Relaxed crystal structures

Fe2Co4AlGe (P4/mmm), relaxed in r2SCAN:
{"group": "P4/mmm", "cell": {"a": 4.015, "c": 5.679}, "sites": [["Co", "4i", 0, 0.5, 0.2484], ["Fe", "1b", 0, 0, 0.5], ["Fe", "1c", 0.5, 0.5, 0], ["Ge", "1a", 0, 0, 0], ["Al", "1d", 0.5, 0.5, 0.5]]}

Fe2Co4AlGe (R-3m), relaxed in r2SCAN:
{"group": "R-3m", "cell": {"a": 4.016, "c": 19.674}, "sites": [["Ge", "3a", 0, 0, 0], ["Al", "3b", 0, 0, 0.5], ["Co", "6c", 0, 0, 0.1242], ["Co", "6c", 0, 0, 0.3743], ["Fe", "6c", 0, 0, 0.2485]]}

Fe2Co4AlGe (Amm2), relaxed in r2SCAN:
{"group": "Amm2", "cell": {"a": 4.018, "b": 5.66, "c": 8.084}, "sites": [["Ge", "2a", 0, 0, 0], ["Fe", "2a", 0, 0, 0.4977], ["Co", "4d", 0, 0.2551, 0.2498], ["Al", "2b", 0.5, 0, 0.2576], ["Fe", "2b", 0.5, 0, 0.7536], ["Co", "4e", 0.5, 0.2472, 0.5042]]}

Fe2Co4AlGe (Amm2), no spin, relaxed in r2SCAN:
{"group": "Amm2", "cell": {"a": 3.982, "b": 4.974, "c": 8.68}, "sites": [["Ge", "2a", 0, 0, 0], ["Fe", "2a", 0, 0, 0.4975], ["Co", "4d", 0, 0.2561, 0.2473], ["Al", "2b", 0.5, 0, 0.323], ["Fe", "2b", 0.5, 0, 0.826], ["Co", "4e", 0.5, 0.2432, 0.5758]]}
